Relaxed surfaces of Ba3ZrNb5O12 (P4/nmm)

Miller indices refer to the conventional cell with roughly a = 6.0 Å, c = 16.7 Å. A slab's termination, or an adsorbate's site, needn't be the most stable one. Unless it was free, the lattice is the bulk crystal's, which may come from another functional.

A (211) slab (24 Ba, 40 Nb, 96 O and 8 Zr atoms), relaxed in r2SCAN with the first 63 atoms held:
168
Lattice="13.2298 0 0 -5.2919 16.6667 0 0 0 25.9352" pbc="T T F"
O 1.984 5.148 11.177
Ba 8.599 5.286 11.154
Nb -2.646 9.383 11.165
Nb 3.969 9.383 11.165
Ba -0.661 13.481 11.177
O 5.953 13.619 11.154
Nb 1.984 3.218 11.487
O 3.969 7.294 11.502
O 10.584 7.294 11.501
Nb 5.953 11.455 11.502
O 1.308 15.709 11.534
O 7.893 15.7 11.475
O 1.984 1.211 11.81
Ba 8.599 1.155 11.819
O -0.661 9.489 11.819
O 3.924 3.272 12.133
Nb 5.953 7.527 12.134
O 1.323 11.683 12.136
O 7.938 11.683 12.136
Zr -3.307 15.766 12.149
O 10.569 3.282 12.192
O 5.953 5.417 12.473
Ba -0.661 5.496 12.461
Nb 1.323 9.594 12.472
Nb 7.938 9.594 12.472
Ba 3.307 13.691 12.483
O -3.307 13.771 12.47
Zr 5.953 3.421 12.794
O 1.323 7.504 12.808
O 7.938 7.504 12.808
Nb -3.307 11.661 12.809
O -1.278 15.915 12.81
O 5.307 15.905 12.751
O 5.953 1.31 13.134
Ba 12.568 1.365 13.125
O 3.307 9.699 13.125
O 1.338 3.478 13.41
Nb 9.922 7.732 13.441
O -1.323 11.893 13.442
O 5.292 11.893 13.442
O 7.983 3.487 13.469
Nb 0.661 15.969 13.456
O 9.922 5.568 13.789
Ba 3.307 5.706 13.767
Nb -1.323 9.804 13.778
Nb 5.292 9.804 13.778
Ba 7.276 13.901 13.789
O 0.661 14.039 13.767
Nb 9.922 3.638 14.099
O -1.323 7.714 14.114
O 5.292 7.714 14.114
Nb 0.661 11.875 14.115
O -3.984 16.129 14.146
O 2.601 16.12 14.087
Ba 3.307 1.575 14.431
O 9.922 1.631 14.422
O 7.276 9.909 14.431
O 11.862 3.692 14.745
Nb 0.661 7.947 14.746
O 2.646 12.103 14.748
O 9.261 12.103 14.748
O 5.277 3.702 14.804
Zr 4.63 16.186 14.762
O -2.917 16.012 7.4
O 9.704 10.674 7.786
O 0.829 8.823 7.918
Ba 10.161 0.661 8.132
O 2.815 10.996 8.306
O 12.079 2.433 8.391
Nb -1.867 14.998 8.432
O 5.459 2.616 8.481
O 7.251 4.709 8.52
Nb 7.525 6.698 8.491
Nb 2.65 8.949 8.615
Nb 9.262 8.987 8.628
O -2.131 13.145 8.564
Ba 0.706 4.826 8.729
Ba 4.578 12.795 8.67
O 9.398 6.837 8.774
O 2.684 6.811 8.924
O -0.046 15.473 8.873
O 7.536 0.774 8.991
Nb 7.182 2.787 9.016
Nb -1.989 10.989 8.981
O 6.587 15.374 8.988
Ba 0.685 0.768 9.168
O 4.668 9.088 9.174
O 9.265 2.839 9.473
O -0.014 11.291 9.519
O 6.557 11.305 9.537
O 2.504 2.917 9.636
Nb -2.007 7.185 9.611
Nb 0.062 9.179 9.677
O 2.069 13.446 9.75
Zr 1.929 15.42 9.655
Ba 4.477 5.065 9.759
Nb 6.528 9.25 9.787
Ba 8.48 13.142 9.839
O 11.407 5.078 9.853
Zr 11.26 3.069 10.109
O 0.003 7.107 10.122
Nb 1.963 11.23 10.075
O -2.603 15.503 10.136
O 4.005 15.5 10.098
O 6.578 7.067 10.154
Ba 4.511 1.086 10.456
O 8.579 9.309 10.495
O 11.18 0.898 10.58
Nb 2.011 7.339 10.772
O -2.672 11.486 10.817
Nb 5.983 15.556 10.817
O 6.728 3.014 10.864
O 0.047 3.111 10.913
O 3.949 11.482 10.861
O 0.717 5.86 15.033
Ba 7.207 6.024 15.014
Ba -2.102 14.244 14.957
Nb 2.662 10.021 15.107
O 4.617 14.147 15.123
Nb 9.254 10.015 15.157
O -0.107 16.29 15.345
O 6.669 16.266 15.267
O 2.666 7.924 15.418
Zr 0.659 3.825 15.532
O 9.248 7.937 15.451
Nb 4.586 12.057 15.52
O 0.592 1.697 15.698
O -1.981 10.121 15.779
Ba 7.395 1.647 15.86
O 9.277 3.872 16.138
O 2.707 3.959 16.085
O 0.029 12.375 16.094
O 6.598 12.277 16.219
Nb -4.598 16.4 16.197
Nb 4.613 8.175 16.254
Nb 6.601 10.188 16.326
O 8.477 14.377 16.289
Ba -1.848 6.171 16.42
Nb 0.018 10.167 16.431
Nb 4.633 3.967 16.562
O 4.512 5.903 16.577
Nb 8.614 12.258 16.619
Ba 2.181 14.473 16.615
O -2.713 16.42 16.611
O 0.063 8.134 16.702
O 4.172 16.488 16.694
O 6.582 8.117 16.762
O 4.517 2.06 17.035
Ba 11.414 1.96 17.061
O 1.93 10.325 17.06
O -0.154 4.344 17.239
O 6.512 4.036 17.331
Nb 8.561 8.454 17.312
Zr -0.585 16.642 17.298
O 3.968 12.489 17.435
O -2.813 12.625 17.495
Ba 5.944 14.668 17.514
Ba 1.939 6.45 17.58
O 8.734 6.381 17.645
Nb 3.791 10.429 17.62
Nb -2.692 10.47 17.645
O 6.556 0.077 17.66
Nb -0.935 12.881 17.675
Zr 8.363 4.513 17.769
O 7.672 16.637 17.76
O 3.797 8.422 18.038
O -0.505 14.671 18.115
O 10.023 8.86 18.559

A (001) slab (6 Ba, 10 Nb, 24 O and 2 Zr atoms), relaxed in r2SCAN with the first 20 atoms held:
42
Lattice="5.9165 0 0 0 5.9165 0 0 0 30.3278" pbc="T T F"
Nb 1.479 1.479 12.009
Nb 4.437 4.437 12.004
O 0 0 12.133
O 2.958 0 12.133
O 0 2.958 12.133
O 2.958 2.958 12.133
Ba 4.437 1.479 14.06
Ba 1.479 4.437 14.06
O 4.437 4.437 14.141
O 1.479 1.479 14.2
O 0.033 0.033 16.204
O 2.925 0.033 16.204
Nb 1.479 1.479 16.155
O 0.033 2.925 16.204
O 2.925 2.925 16.204
Zr 4.437 4.437 16.162
O 1.479 1.479 18.188
Ba 4.437 1.479 18.244
Ba 1.479 4.437 18.244
O 4.437 4.437 18.3
O 0 0 7.936
O 2.958 0 7.936
O 0 2.958 7.936
O 2.958 2.958 7.936
Nb 1.479 1.479 8.031
Nb 4.437 4.437 8.033
Nb 0 0 9.984
Nb 2.958 0 9.984
O 4.437 1.479 10.049
Nb 0 2.958 9.984
Nb 2.958 2.958 9.984
O 1.479 4.437 10.049
O 2.985 2.985 20.327
O 5.89 2.985 20.327
O 2.985 5.89 20.327
O 5.89 5.89 20.327
Zr 1.479 1.479 20.353
Nb 4.437 4.437 20.351
Ba 4.437 1.479 22.254
Ba 1.479 4.437 22.254
O 4.437 4.437 22.277
O 1.479 1.479 22.362

A (112) slab (18 Ba, 30 Nb, 72 O and 6 Zr atoms), relaxed in r2SCAN with the first 52 atoms held:
126
Lattice="8.3672 0 0 0 18.4604 0 0 0 28.914" pbc="T T F"
Nb 0 1.645 12.596
O 2.092 1.645 12.596
Nb 4.184 1.645 12.596
O 6.275 1.645 12.596
O 0 6.323 12.628
O 4.184 6.27 12.601
Ba 2.092 10.875 12.596
Ba 6.275 10.875 12.596
O 0 15.428 12.565
O 4.184 15.481 12.591
Nb 0 8.065 13.514
O 2.044 8.109 13.536
Zr 4.184 8.071 13.517
O 6.323 8.109 13.536
O 0 12.716 13.479
O 2.092 17.271 13.502
O 6.275 17.271 13.502
O 0 3.532 13.556
O 4.184 3.532 13.555
O 4.184 12.673 13.563
Nb 0 17.382 13.558
Nb 4.184 17.386 13.56
Ba 2.092 5.25 14.429
Ba 6.275 5.25 14.429
O 0 9.877 14.435
Nb 2.092 0.697 14.461
Nb 6.275 0.697 14.461
O 4.184 9.977 14.486
Ba 2.092 14.605 14.492
Ba 6.275 14.605 14.492
Nb 0 2.468 15.362
Nb 4.184 2.473 15.364
O 2.092 2.584 15.42
O 6.276 2.584 15.42
O 4.184 7.139 15.443
O 0 7.182 15.358
O 2.139 11.746 15.386
O 6.228 11.746 15.386
Zr 0 11.783 15.405
Nb 4.184 11.79 15.408
O 0 16.323 15.366
O 4.184 16.323 15.366
O 0 4.374 16.33
Ba 2.092 8.979 16.325
Ba 6.275 8.979 16.325
O 4.184 13.532 16.294
O 0 13.585 16.321
Nb 0 18.209 16.325
O 2.092 18.209 16.325
Nb 4.184 18.209 16.325
O 6.275 18.209 16.325
O 4.184 4.426 16.357
O 0 11.31 8.202
Ba 1.939 12.737 9.007
Ba 6.428 12.737 9.007
O 0 8.044 9.2
O 4.184 8.17 9.205
O 2.088 0.91 9.587
O 6.28 0.91 9.587
Zr 0 9.941 9.64
Nb 0 1.037 9.945
Nb 4.184 1.053 9.939
O 2.195 10.088 9.85
O 6.172 10.088 9.85
O 0 14.487 9.893
O 4.184 14.762 9.871
Nb 4.184 9.818 9.972
O 4.184 11.89 10.374
Ba 1.965 7.197 10.585
Ba 6.402 7.197 10.585
Nb 2.095 2.584 10.819
Nb 6.272 2.584 10.819
Ba 2.117 16.442 10.848
Ba 6.25 16.442 10.848
O 0 11.856 10.877
O 2.096 4.567 11.437
O 6.272 4.567 11.437
O 0 18.21 11.544
O 4.184 18.219 11.543
Nb 0 4.252 11.612
Nb 4.184 4.265 11.645
O 2.047 13.637 11.647
O 6.32 13.637 11.647
Zr 4.184 13.714 11.576
Nb 0 13.665 11.68
O 0 9.072 11.767
O 4.184 9.219 11.755
Nb 4.184 6.296 17.122
O 4.184 10.717 17.122
O 0 10.727 17.199
O 2.093 15.387 17.199
O 6.274 15.387 17.199
O 0 1.638 17.28
O 4.184 1.639 17.271
O 2.22 6.078 17.273
O 6.148 6.078 17.273
Nb 0 15.432 17.315
Nb 4.184 15.437 17.311
Zr 0 6.122 17.529
Ba 1.976 3.329 18.075
Ba 6.392 3.329 18.075
O 4.184 7.863 18.172
O 0 8.047 18.243
Nb 2.091 17.221 18.249
Nb 6.277 17.221 18.249
Nb 0 9.941 18.909
O 2.033 9.873 18.888
O 6.334 9.873 18.888
O 0 4.845 18.954
Zr 4.184 9.948 18.984
Ba 2.097 12.832 18.953
Ba 6.27 12.832 18.953
O 2.086 0.702 19.115
O 6.281 0.702 19.115
O 0 14.479 19.069
O 4.184 14.489 19.065
Nb 0 0.445 19.293
Nb 4.184 0.477 19.265
O 0 11.386 20.021
O 4.184 11.558 19.955
O 2.095 16.213 20.033
O 6.272 16.213 20.033
Nb 0 16.343 19.983
Nb 4.184 16.345 19.971
O 4.184 18.137 20.94
O 0 18.117 20.977

A (211) slab (24 Ba, 40 Nb, 96 O and 8 Zr atoms), relaxed in r2SCAN with the first 72 atoms held:
168
Lattice="13.2298 0 0 -5.2919 16.6667 0 0 0 27.2395" pbc="T T F"
Nb 9.922 3.638 11.487
O -1.323 7.714 11.502
O 5.292 7.714 11.501
Nb 0.661 11.875 11.502
O -3.984 16.129 11.534
O 2.601 16.12 11.475
Ba 3.307 1.575 11.819
O 9.922 1.631 11.81
O 7.276 9.909 11.819
O 11.862 3.692 12.133
Nb 0.661 7.947 12.134
O 2.646 12.103 12.136
O 9.261 12.103 12.136
Zr 4.63 16.186 12.149
O 5.277 3.702 12.192
O 0.661 5.837 12.473
Ba 7.276 5.916 12.461
Nb 2.646 10.014 12.472
Nb 9.261 10.014 12.472
Ba -1.984 14.111 12.483
O 4.63 14.191 12.47
Zr 0.661 3.841 12.794
O 2.646 7.924 12.808
O 9.261 7.924 12.808
Nb 4.63 12.081 12.809
O 0.015 16.325 12.751
O 6.66 16.335 12.81
O 0.661 1.73 13.134
Ba 7.276 1.785 13.125
O -1.984 10.119 13.125
O 9.276 3.898 13.41
Nb 4.63 8.152 13.441
O 0 12.313 13.442
O 6.615 12.313 13.442
O 2.691 3.907 13.469
Nb -4.63 16.389 13.456
O 4.63 5.988 13.789
Ba 11.245 6.126 13.767
Nb 0 10.224 13.778
Nb 6.615 10.224 13.778
Ba 1.984 14.321 13.789
O 8.599 14.459 13.767
Nb 4.63 4.058 14.099
O 0 8.134 14.114
O 6.615 8.134 14.114
Nb 8.599 12.295 14.115
O -2.691 16.54 14.087
O 3.954 16.55 14.146
Ba 11.245 1.995 14.431
O 4.63 2.051 14.422
O 1.984 10.329 14.431
O 6.57 4.113 14.745
Nb 8.599 8.367 14.746
O -2.646 12.523 14.748
O 3.969 12.523 14.748
O -0.015 4.122 14.804
Zr -0.661 16.606 14.762
Ba 1.984 6.336 15.073
O 8.599 6.257 15.086
Nb -2.646 10.434 15.084
Nb 3.969 10.434 15.084
Ba 5.953 14.531 15.095
O -0.661 14.611 15.082
O 0.015 0.079 15.364
O 6.66 0.088 15.423
Zr 8.599 4.261 15.407
O -2.646 8.344 15.42
O 3.969 8.344 15.42
Nb -0.661 12.501 15.422
O 8.599 2.15 15.746
Ba 1.984 2.205 15.737
O 5.953 10.539 15.737
O 8.759 9.228 7.931
O -2.427 11.4 8.281
O 0.065 3.114 8.536
Nb -2.627 9.386 8.623
Ba -0.611 13.166 8.627
O 2.076 4.944 8.66
Ba 8.889 5.27 8.721
O 10.622 7.238 8.925
O 1.844 1.032 9.004
Nb 1.824 3.183 9.027
O 1.471 15.568 9.069
O -0.569 9.45 9.181
Ba 8.644 1.043 9.379
O 6.034 5.354 9.368
O 10.333 3.245 9.628
Ba -0.484 5.758 9.573
O 8.003 11.62 9.573
O 1.317 11.716 9.552
O -3.309 13.891 9.615
O 3.909 3.118 9.67
Nb 8.033 9.635 9.675
Zr -3.129 15.868 9.746
Nb 6.136 7.264 9.856
Nb 1.297 9.626 9.964
Nb -3.309 11.651 10.046
Ba 3.285 13.6 9.978
O 8.012 7.461 10.182
O -1.245 15.894 10.235
O 5.186 16.019 10.172
Zr 5.785 3.384 10.259
O 1.33 7.556 10.252
Ba 12.381 1.452 10.422
O 6.105 1.357 10.479
O 3.301 9.732 10.502
Nb 0.744 15.945 10.749
O 7.925 3.585 10.85
Nb 9.98 7.751 10.795
O 1.412 3.372 10.886
O -1.323 11.928 10.861
O 5.211 11.917 10.859
Ba 3.107 5.783 11.014
Nb -1.281 9.803 11.108
Nb 5.221 9.921 11.143
Ba 7.223 13.668 11.089
O 9.941 5.574 11.157
O 0.66 14.038 11.189
O 10.648 4.271 15.919
O 4.011 4.313 16.098
Nb -0.631 8.599 16.114
O 7.904 12.732 16.078
O 1.327 12.751 16.14
Nb 8.683 0.101 16.151
O -0.738 6.404 16.338
Ba 6.006 6.487 16.321
Nb 1.351 10.655 16.347
Ba -3.353 14.788 16.296
O 3.289 14.825 16.339
Nb 7.893 10.666 16.494
O 3.899 0.315 16.714
O 10.575 0.34 16.687
Nb 3.337 12.644 16.665
Nb -0.768 4.505 16.779
O 7.898 8.529 16.807
O 1.36 8.587 16.759
O -0.764 2.422 17.047
Ba 6.133 2.375 17.077
O -3.351 10.798 17.106
O 1.247 4.541 17.225
Zr 12.697 0.333 17.259
Nb 3.338 8.768 17.274
O 7.995 4.424 17.355
O -1.303 12.999 17.388
Nb 5.308 10.807 17.627
O 5.177 12.877 17.603
O 7.263 15.021 17.567
O 3.458 6.595 17.694
O 7.958 0.546 17.825
Zr 3.065 4.655 17.83
Ba 10.102 6.858 17.759
Nb -1.423 10.776 17.753
Ba 0.819 15.195 17.757
O 1.396 0.524 17.942
O -1.382 8.844 17.994
Nb 7.221 12.952 17.975
Ba 9.857 2.688 18.157
O 5.151 8.803 18.277
O 3.362 2.69 18.42
O 11.558 4.723 18.38
Nb 3.417 0.662 18.535
Nb 7.148 9.105 18.602
O -4.117 13.292 18.767
Nb 9.105 11.159 18.969
Nb -2.221 13.431 18.995
O 5.15 0.716 19.079
O -1.929 15.369 19.08
O 8.601 9.471 19.832

A (112) slab (18 Ba, 30 Nb, 72 O and 6 Zr atoms), relaxed in r2SCAN with the first 50 atoms held:
126
Lattice="8.3672 0 0 0 18.4604 0 0 0 28.8445" pbc="T T F"
Nb 2.092 4.49 12.527
Nb 6.275 4.49 12.527
Ba 2.092 9.043 12.495
Ba 6.275 9.043 12.495
O 0 13.67 12.501
O 4.184 13.77 12.552
Ba 2.092 18.397 12.558
Ba 6.275 18.397 12.558
O 0 1.655 13.432
O 4.184 1.655 13.432
Nb 0 6.261 13.427
Nb 4.184 6.265 13.43
O 0 10.974 13.424
O 2.092 6.376 13.486
O 6.276 6.376 13.486
O 4.184 10.931 13.509
O 2.139 15.539 13.452
O 6.228 15.539 13.452
Zr 0 15.576 13.47
Nb 4.184 15.582 13.474
Nb 0 3.542 14.391
O 2.092 3.542 14.391
Nb 4.184 3.542 14.391
O 6.275 3.542 14.391
O 0 8.166 14.396
O 4.184 8.219 14.423
Ba 2.092 12.772 14.391
Ba 6.275 12.772 14.391
O 4.184 17.325 14.36
O 0 17.377 14.387
O 2.092 0.707 15.297
O 6.276 0.707 15.297
Zr 0 9.968 15.312
O 2.139 10.005 15.331
Nb 4.184 9.961 15.309
O 6.228 10.005 15.331
O 4.184 14.612 15.274
Nb 0 0.822 15.355
Nb 4.184 0.818 15.353
O 0 5.428 15.351
O 4.184 5.428 15.351
O 0 14.569 15.358
Ba 2.092 7.146 16.224
Ba 6.275 7.146 16.224
O 4.184 11.774 16.231
Nb 2.092 2.593 16.256
Nb 6.275 2.593 16.256
O 0 11.874 16.281
Ba 2.092 16.501 16.288
Ba 6.275 16.501 16.288
O 0 0.262 8.138
Ba 1.946 1.954 8.994
Ba 6.421 1.954 8.994
O 0 15.79 8.973
Nb 0 17.509 9.539
O 0 3.495 9.742
O 4.184 3.536 9.716
O 2.154 17.526 9.656
O 6.214 17.526 9.656
O 0 12.85 9.937
Zr 4.184 17.498 9.928
O 4.184 0.882 10.489
Ba 1.797 14.535 10.623
Ba 6.57 14.535 10.623
O 2.088 5.398 10.665
O 6.279 5.398 10.665
O 0 0.795 10.76
Nb 0 5.389 10.782
Nb 4.184 5.383 10.766
O 0 10.015 10.895
O 4.184 9.964 10.926
Nb 0 11.728 11.422
O 2.097 2.574 11.602
O 6.27 2.574 11.602
Nb 0 2.722 11.643
Nb 4.184 2.771 11.577
Zr 4.184 11.67 11.641
O 2.084 11.961 11.637
O 6.283 11.961 11.637
O 0 16.54 11.589
O 4.184 16.511 11.614
O 0 7.191 11.688
O 4.184 7.183 11.692
Nb 0 4.364 17.137
O 2.087 13.641 17.148
O 6.28 13.641 17.148
Zr 4.184 13.792 17.084
Nb 4.184 4.323 17.163
O 0 9.004 17.189
O 4.184 9.101 17.195
O 0 18.235 17.211
O 4.184 18.213 17.192
O 2.096 4.449 17.262
O 6.271 4.449 17.262
Nb 0 13.767 17.319
O 0 6.269 18.013
O 0 15.571 17.983
O 4.184 15.555 17.998
O 2.091 1.602 18.13
O 6.277 1.602 18.13
Nb 0 1.611 18.226
Nb 4.184 1.593 18.198
Ba 1.827 10.947 18.185
Ba 6.54 10.947 18.185
O 4.184 6.21 18.267
O 0 12.724 18.815
Zr 4.184 8.054 18.868
O 2.119 8.039 19.021
O 6.248 8.039 19.021
Nb 0 17.404 19.046
Nb 4.184 17.364 19.021
O 0 3.494 19.235
O 4.184 3.499 19.169
Nb 0 8.074 19.189
O 2.092 17.196 19.182
O 6.275 17.196 19.182
O 0 9.793 19.772
Nb 2.126 0.664 19.91
Nb 6.241 0.664 19.91
Ba 1.966 5.295 19.877
Ba 6.401 5.295 19.877
O 0 6.877 20.612
Nb 0 2.151 20.839
Nb 4.184 2.344 20.81
O 2.111 2.319 21.181
O 6.257 2.319 21.181

A (212) slab (30 Ba, 50 Nb, 120 O and 10 Zr atoms), relaxed in r2SCAN with the first 90 atoms held:
210
Lattice="13.2298 0 0 2.646 17.2853 0 0 0 29.653" pbc="T T F"
Zr 9.922 1.056 12.296
Zr 13.891 5.425 12.281
Nb 4.63 9.784 12.269
Nb 6.615 11.883 12.289
Nb 13.23 11.883 12.289
Nb 8.599 13.982 12.309
O 5.307 1.284 12.871
O 11.952 1.302 12.928
O 0.661 3.389 12.936
Ba 7.276 3.443 12.919
O 2.691 5.592 12.938
O 9.276 5.574 12.881
O 4.63 7.698 12.94
Ba 11.245 7.831 12.897
O 6.615 9.868 12.937
O 13.23 9.868 12.937
O 1.984 12.085 12.919
O 3.969 14.303 12.9
O 10.584 14.303 12.9
Ba 5.953 16.34 12.94
O 12.568 16.417 12.915
Nb 4.63 5.837 13.538
Nb 8.599 10.194 13.527
Nb 3.969 12.288 13.548
Nb 10.584 12.288 13.548
Nb 0.661 1.454 13.558
Nb 12.568 14.382 13.57
O 2.601 1.698 14.159
O 9.246 1.717 14.216
Ba 11.245 3.848 14.178
O 4.63 3.901 14.161
O 6.57 5.988 14.169
O 13.215 6.007 14.226
Ba 1.984 8.236 14.157
O 8.599 8.159 14.181
O 3.969 10.273 14.196
O 10.584 10.273 14.196
O 5.953 12.49 14.178
O 7.938 14.708 14.16
O 14.553 14.708 14.16
Ba 9.922 16.745 14.199
O 3.307 16.878 14.157
Zr 4.63 1.866 14.815
Zr 8.599 6.235 14.8
Nb 12.568 10.594 14.788
Nb 7.938 12.693 14.808
Nb 14.553 12.693 14.808
Nb 3.307 14.792 14.828
O 6.66 2.112 15.447
O 13.245 2.094 15.39
Ba 1.984 4.253 15.437
O 3.984 6.384 15.4
Ba 5.953 8.641 15.416
O 9.922 12.895 15.437
O 5.292 15.113 15.419
O 11.907 15.113 15.419
O 7.276 17.227 15.434
O 8.599 4.199 15.455
O 10.629 6.402 15.457
O 12.568 8.508 15.459
O 7.938 10.678 15.456
O 14.553 10.678 15.456
Ba 13.891 17.15 15.459
Nb 3.307 11.004 16.046
Nb 8.599 2.264 16.077
Nb 12.568 6.647 16.057
Nb 5.292 13.098 16.067
Nb 11.907 13.098 16.067
Nb 7.276 15.192 16.088
Ba 1.984 0.27 16.718
O 8.599 0.403 16.675
O 3.954 2.527 16.735
O 10.539 2.508 16.678
Ba 5.953 4.658 16.697
O 12.568 4.711 16.68
O 1.278 6.798 16.688
O 7.923 6.817 16.745
O 3.307 8.969 16.7
Ba 9.922 9.046 16.675
O 5.292 11.083 16.715
O 11.907 11.083 16.715
O 13.891 13.3 16.697
O 2.646 15.518 16.679
O 9.261 15.518 16.679
Zr 12.568 2.676 17.334
Zr 3.307 7.045 17.319
Nb 7.276 11.404 17.307
Nb 2.646 13.503 17.327
Nb 9.261 13.503 17.327
Nb 11.245 15.602 17.346
O 13.406 3.932 8.164
O 1.972 5.958 8.237
Nb 1.912 4.19 8.739
O 1.922 2.029 8.933
O 12.312 13.034 8.886
Ba 12.5 6.275 8.965
O 5.447 12.996 9.148
Ba 8.7 2.2 9.332
O 3.919 4.15 9.282
O 5.863 6.432 9.312
O 12.373 9.045 9.337
Ba 7.288 14.849 9.271
O 10.529 4.269 9.368
O 9.476 17.2 9.382
Nb 11.95 11.167 9.799
Zr 2.217 0.365 9.939
Zr 5.812 4.632 9.879
Nb 5.416 11.101 9.898
Nb 13.928 13.047 9.922
Ba 3.475 7.251 10.015
Nb 10.499 9.058 10.069
O 4.629 15.664 10.093
O 2.644 13.428 10.308
O 4.089 0.421 10.447
O 10.488 0.613 10.383
O 6.187 2.507 10.376
Ba 12.432 2.658 10.351
O 7.97 4.77 10.445
O 10.143 6.942 10.415
O 5.288 9.143 10.426
O 7.33 11.276 10.403
O 9.184 13.529 10.421
Ba 11.2 15.398 10.408
O 1.389 4.511 10.529
Nb 9.867 5.042 10.949
Nb 13.671 9.444 10.935
Nb 4.6 13.521 10.88
Nb 6.088 0.605 10.955
Nb 9.249 11.519 11.006
Nb 2.672 11.415 11.104
Ba 7.247 7.515 11.343
O 13.785 7.309 11.44
O 1.303 0.848 11.643
O 11.899 5.095 11.646
O 2.613 9.434 11.649
O 11.251 11.881 11.605
O 6.58 13.92 11.646
O 13.28 13.929 11.621
O 9.846 3.106 11.719
O 9.32 9.452 11.657
O 8.589 16.04 11.703
O 7.888 0.853 11.756
Ba 3.382 3.047 11.768
O 5.272 5.096 11.752
Ba 15.219 15.925 11.754
Ba 5.905 0.748 17.787
O 5.355 7.212 17.843
O 7.92 2.925 17.894
O 3.367 5.008 17.884
Ba 9.836 5.037 17.867
O 7.255 9.322 17.922
Ba 13.924 9.548 17.907
O 6.638 15.919 17.904
O 13.239 15.968 17.925
O 12.582 0.796 18.028
O 1.343 2.943 18.021
O 11.926 7.222 17.978
O 2.648 11.497 17.99
O 9.275 11.473 17.998
O 4.614 13.724 17.969
Nb 6.558 13.919 18.603
Nb 13.221 13.99 18.628
Nb 3.352 3.062 18.719
Nb 7.168 7.492 18.65
Nb 11.296 11.851 18.669
Nb 15.248 16.04 18.658
O 11.776 3.483 19.107
Ba 4.558 9.791 19.105
O 3.344 1.207 19.219
O 5.291 3.386 19.177
O 7.124 5.506 19.205
O 2.785 7.542 19.229
O 9.162 7.655 19.155
O 6.581 11.845 19.237
O 13.275 11.946 19.191
O 4.049 16.397 19.227
O 10.383 16.351 19.16
Ba 0.829 5.404 19.271
O 8.582 13.953 19.26
O 11.284 9.708 19.469
Ba 9.925 0.916 19.592
Zr 7.39 3.453 19.725
Zr 11.028 7.729 19.672
Nb 6.223 16.426 19.845
Nb 10.638 14.363 19.92
Nb 15.122 12.378 20.05
Nb 3.997 14.483 20.051
O 6.363 8.046 20.225
O 2.76 3.886 20.268
O 9.262 3.857 20.296
Ba 4.576 5.891 20.293
O 7.264 1.521 20.44
O 10.561 12.394 20.414
O 14.596 16.772 20.409
O 3.904 12.334 20.549
O 12.526 14.681 20.492
Ba 8.723 10.685 20.552
Ba 0.533 1.477 20.668
O 11.298 6.054 20.713
Nb 9.189 16.94 20.731
Nb 11.347 3.931 20.909
Nb 5.852 12.591 20.943
Nb 7.795 14.597 21.024
Nb 14.579 14.792 21.056
O 13.119 4.072 21.352
O 7.412 16.68 21.495
O 11.149 2.254 21.576
O 14.474 12.851 21.721
O 3.203 15.066 21.711
O 7.459 12.75 21.978
